Relaxed structures: Fm-3m Ag(111) on I41/a BaAu2O4(110)

12 cells of Ag(111) on 2 of BaAu2O4(110), with [01-1] along [1-10]; the film is strained by +4.9% and +2.8% in the plane and −2.9% along its normal. The learned potential PET-MAD placed the film on the substrate, for up to three pairs of terminations. DFT then relaxed up to 6 Å on each side of the interface, with the rest of the substrate held and the rest of the film rigid, and the same atoms of each slab alone.

The interface (Ag60Au32Ba16O64), relaxed in r2SCAN+rVV10:
172
Lattice="6.0173 6.8096 0 -7.7062 6.8096 0 0 0 43.2" pbc="T T F"
Au -3.743 5.536 7.496
Au 3.119 5.536 7.496
O -2.94 7.416 7.599
O 3.922 7.416 7.599
O -3.2 3.666 7.728
O -4.045 10.476 7.728
Ba -0.747 3.21 8.126
Ba -1.591 10.02 8.126
O -5.35 4.972 8.602
O 1.512 4.972 8.602
O -0.913 5.922 8.778
O -1.758 12.731 8.778
Au -6.052 6.715 9.354
Au 0.81 6.715 9.354
Au -2.561 6.786 9.503
Au 4.301 6.786 9.503
O 0.833 1.652 9.909
O -0.011 8.461 9.909
O -4.341 7.506 10.126
O 2.521 7.506 10.126
Ba 2.927 3.365 10.378
Ba 2.083 10.174 10.378
O -1.134 3.297 10.846
O -1.978 10.106 10.846
O -2.459 5.716 11.211
O 4.402 5.716 11.211
Au -0.221 1.679 11.625
Au -1.065 8.489 11.625
Au -0.637 5.074 11.67
Au -1.482 11.883 11.67
O 1.195 4.465 12.204
O 0.35 11.274 12.204
O -6.995 6.878 12.398
O -0.133 6.878 12.398
Ba -4.275 6.81 12.77
Ba 2.586 6.81 12.77
O -4.699 9.487 13.156
O 2.162 9.487 13.156
O -1.312 1.673 13.316
O -2.156 8.483 13.316
Au -2.138 3.405 13.906
Au 1.293 3.405 13.906
Au -2.982 10.214 13.906
Au 0.449 10.214 13.906
O -2.964 5.136 14.496
O 3.898 5.136 14.496
O -0.42 4.132 14.656
O -1.265 10.942 14.656
Ba 0 0 15.042
Ba -0.844 6.81 15.042
O -4.997 6.718 15.428
O 1.865 6.718 15.428
O 1.4 2.309 15.588
O 0.555 9.119 15.588
Au -4.064 5.107 16.178
Au 2.798 5.107 16.178
Au -4.486 8.512 16.178
Au 2.375 8.512 16.178
O -2.666 7.905 16.768
O 4.195 7.905 16.768
O -3.132 3.496 16.928
O -3.976 10.306 16.928
Ba -0.422 3.405 17.314
Ba -1.267 10.214 17.314
O -0.846 6.082 17.699
O -1.691 12.892 17.699
O -5.165 5.078 17.86
O 1.697 5.078 17.86
Au -5.991 6.81 18.45
Au -2.56 6.81 18.45
Au 0.871 6.81 18.45
Au 4.302 6.81 18.45
O 0.889 1.731 19.039
O 0.045 8.541 19.039
O -4.273 7.537 19.2
O 2.588 7.537 19.2
Ba 2.984 3.391 19.629
Ba 2.161 10.175 19.601
O -1.156 3.361 19.943
O -2.011 10.176 19.912
O -2.473 5.729 20.14
O 4.387 5.73 20.137
Au -0.254 1.752 20.679
Au -0.658 5.126 20.723
Au -1.115 8.564 20.658
Au -1.486 11.951 20.664
O 0.337 11.334 21.235
O 1.133 4.478 21.373
O -6.991 6.949 21.398
O -0.164 6.952 21.408
Ba -4.31 6.724 21.862
Ba 2.522 6.709 21.936
O -2.354 8.609 22.223
O -1.478 1.777 22.267
O 1.995 9.492 22.389
O -4.86 9.439 22.58
Au 0.267 10.348 23.003
Au -3.079 10.357 23.038
Au -2.287 3.484 23.064
Au 1.113 3.49 23.153
O -1.386 11.242 23.536
Ba -0.147 0.156 23.847
O -0.593 4.281 23.779
Ba -1.018 6.955 23.834
O -3.141 5.062 23.919
O 3.869 5.116 23.986
O 1.443 6.646 24.415
Au 2.484 8.424 24.747
O 0.058 9.379 24.732
O 1.096 2.434 24.832
Au -4.122 8.476 24.756
O -5.933 6.269 25.5
Ag -3.253 4.025 26.058
Ag -3.352 11.728 26.209
Ag -0.495 3.408 26.284
Ag -0.383 11.124 26.344
Ag 1.54 5.729 26.389
Ag -4.084 6.616 26.605
Ag -2.221 8.981 26.584
Ag 2.357 2.99 26.696
Ag 0.632 8.485 26.728
Ag -1.3 6.136 26.823
Ag 3.873 7.826 26.834
Ag -7.104 7.452 26.853
Ag -1.655 12.37 28.747
Ag 1.075 4.079 28.792
Ag -1.86 4.394 28.781
Ag -4.722 5.008 28.767
Ag 3.186 6.09 28.808
Ag 2.305 9.078 28.828
Ag -3.565 10.218 28.789
Ag -0.695 1.769 28.936
Ag 0.361 6.816 28.9
Ag -2.651 7.351 28.893
Ag -5.472 7.969 28.928
Ag -0.664 9.658 28.858
Ag 0.845 2.262 31.12
Ag -2.085 2.829 31.12
Ag 2.85 4.532 31.12
Ag -0.079 5.099 31.12
Ag -3.008 5.667 31.12
Ag -5.938 6.234 31.12
Ag 4.856 6.802 31.12
Ag 1.927 7.369 31.12
Ag -1.003 7.936 31.12
Ag -3.932 8.504 31.12
Ag 1.003 10.206 31.12
Ag -1.926 10.774 31.12
Ag 0.475 0.565 33.399
Ag 2.481 2.835 33.399
Ag -0.449 3.402 33.399
Ag -3.378 3.97 33.399
Ag 4.487 5.105 33.399
Ag 1.557 5.672 33.399
Ag -1.372 6.24 33.399
Ag -4.302 6.807 33.399
Ag 3.563 7.942 33.399
Ag 0.634 8.51 33.399
Ag -2.296 9.077 33.399
Ag -0.29 11.347 33.399
Ag -0.814 1.707 35.676
Ag 1.192 3.977 35.676
Ag -1.738 4.544 35.676
Ag -4.667 5.112 35.676
Ag 3.198 6.246 35.676
Ag 0.268 6.814 35.676
Ag -2.661 7.381 35.676
Ag -5.591 7.949 35.676
Ag 2.274 9.084 35.676
Ag -0.656 9.651 35.676
Ag -3.585 10.219 35.676
Ag -1.579 12.488 35.676

The strained slab of Fm-3m Ag(111) alone (Ag60), relaxed in r2SCAN+rVV10:
60
Lattice="6.0173 6.8096 0 -7.7062 6.8096 0 0 0 22.4" pbc="T T F"
Ag 3.6 7.943 6.647
Ag -0.41 3.399 6.654
Ag -3.34 3.969 6.65
Ag 1.596 5.669 6.652
Ag -1.336 6.239 6.652
Ag -4.264 6.803 6.651
Ag -7.193 7.372 6.652
Ag 0.672 8.508 6.651
Ag -2.26 9.077 6.652
Ag -5.187 9.641 6.651
Ag -0.253 11.346 6.651
Ag -3.184 11.914 6.651
Ag -0.791 1.709 8.925
Ag 1.218 3.982 8.923
Ag -1.712 4.551 8.923
Ag -4.642 5.117 8.923
Ag 3.224 6.259 8.921
Ag 0.293 6.821 8.924
Ag -2.638 7.389 8.923
Ag -5.565 7.954 8.923
Ag 2.3 9.093 8.923
Ag -0.631 9.657 8.924
Ag -3.56 10.227 8.924
Ag -1.554 12.495 8.923
Ag 0.839 2.295 11.197
Ag -2.091 2.863 11.197
Ag 2.844 4.565 11.197
Ag -0.085 5.133 11.197
Ag -3.014 5.7 11.197
Ag -5.944 6.267 11.197
Ag 4.85 6.835 11.197
Ag 1.921 7.402 11.197
Ag -1.009 7.97 11.197
Ag -3.938 8.537 11.197
Ag 0.997 10.24 11.197
Ag -1.932 10.807 11.197
Ag 0.469 0.598 13.476
Ag 2.475 2.868 13.476
Ag -0.455 3.436 13.476
Ag -3.384 4.003 13.476
Ag 4.481 5.138 13.476
Ag 1.551 5.706 13.476
Ag -1.378 6.273 13.476
Ag -4.308 6.841 13.476
Ag 3.557 7.975 13.476
Ag 0.628 8.543 13.476
Ag -2.302 9.111 13.476
Ag -0.296 11.38 13.476
Ag -0.82 1.74 15.753
Ag 1.186 4.01 15.753
Ag -1.744 4.577 15.753
Ag -4.673 5.145 15.753
Ag 3.192 6.28 15.753
Ag 0.262 6.847 15.753
Ag -2.667 7.415 15.753
Ag -5.597 7.982 15.753
Ag 2.268 9.117 15.753
Ag -0.662 9.684 15.753
Ag -3.591 10.252 15.753
Ag -1.585 12.522 15.753
